Relaxed crystal structures

NaYCu2P2 (P-3m1), relaxed in r2SCAN:
{"group": "P-3m1", "cell": {"a": 3.967, "c": 7.89}, "sites": [["Na", "1a", 0, 0, 0], ["Y", "1b", 0, 0, 0.5], ["Cu", "2d", "1/3", "2/3", 0.2561], ["P", "2d", "1/3", "2/3", 0.7293]]}

Na3YBi2 (P-3m1), relaxed in r2SCAN:
{"group": "P-3m1", "cell": {"a": 5.026, "c": 7.663}, "sites": [["Na", "1a", 0, 0, 0], ["Y", "1b", 0, 0, 0.5], ["Na", "2d", "1/3", "2/3", 0.1666], ["Bi", "2d", "1/3", "2/3", 0.7164]]}

RbNaZn2Bi2 (P-3m1), relaxed in r2SCAN:
{"group": "P-3m1", "cell": {"a": 4.653, "c": 10.015}, "sites": [["Na", "1a", 0, 0, 0], ["Rb", "1b", 0, 0, 0.5], ["Zn", "2d", "1/3", "2/3", 0.1884], ["Bi", "2d", "1/3", "2/3", 0.7757]]}

NaBi3Te2 (P-3m1), relaxed in r2SCAN:
{"group": "P-3m1", "cell": {"a": 4.531, "c": 11.324}, "sites": [["Na", "1a", 0, 0, 0], ["Bi", "1b", 0, 0, 0.5], ["Te", "2d", "1/3", "2/3", 0.1735], ["Bi", "2d", "1/3", "2/3", 0.6672]]}

NaLi2Bi3 (P-3m1), relaxed in r2SCAN:
{"group": "P-3m1", "cell": {"a": 4.928, "c": 7.466}, "sites": [["Na", "1a", 0, 0, 0], ["Bi", "1b", 0, 0, 0.5], ["Li", "2d", "1/3", "2/3", 0.3385], ["Bi", "2d", "1/3", "2/3", 0.7627]]}

NaBi3S2 (P-3m1), relaxed in r2SCAN:
{"group": "P-3m1", "cell": {"a": 4.272, "c": 10.432}, "sites": [["Na", "1a", 0, 0, 0], ["Bi", "1b", 0, 0, 0.5], ["S", "2d", "1/3", "2/3", 0.1629], ["Bi", "2d", "1/3", "2/3", 0.6933]]}

NaBi2H2I (P-3m1), relaxed in r2SCAN:
{"group": "P-3m1", "cell": {"a": 5.783, "c": 5.903}, "sites": [["Na", "1a", 0, 0, 0], ["I", "1b", 0, 0, 0.5], ["H", "2d", "1/3", "2/3", 0.2949], ["Bi", "2d", "1/3", "2/3", -0.0082]]}

NaBi2H2I (P-3m1), relaxed in LDA:
{"group": "P-3m1", "cell": {"a": 5.622, "c": 5.734}, "sites": [["Na", "1a", 0, 0, 0], ["I", "1b", 0, 0, 0.5], ["H", "2d", "1/3", "2/3", 0.3032], ["Bi", "2d", "1/3", "2/3", -0.0109]]}

NaBi2Cl3 (P6/mmm), relaxed in r2SCAN:
{"group": "P6/mmm", "cell": {"a": 5.792, "c": 5.623}, "sites": [["Na", "1a", 0, 0, 0], ["Bi", "2d", "1/3", "2/3", 0.5], ["Cl", "1b", 0, 0, 0.5], ["Cl", "2c", "1/3", "2/3", 0]]}
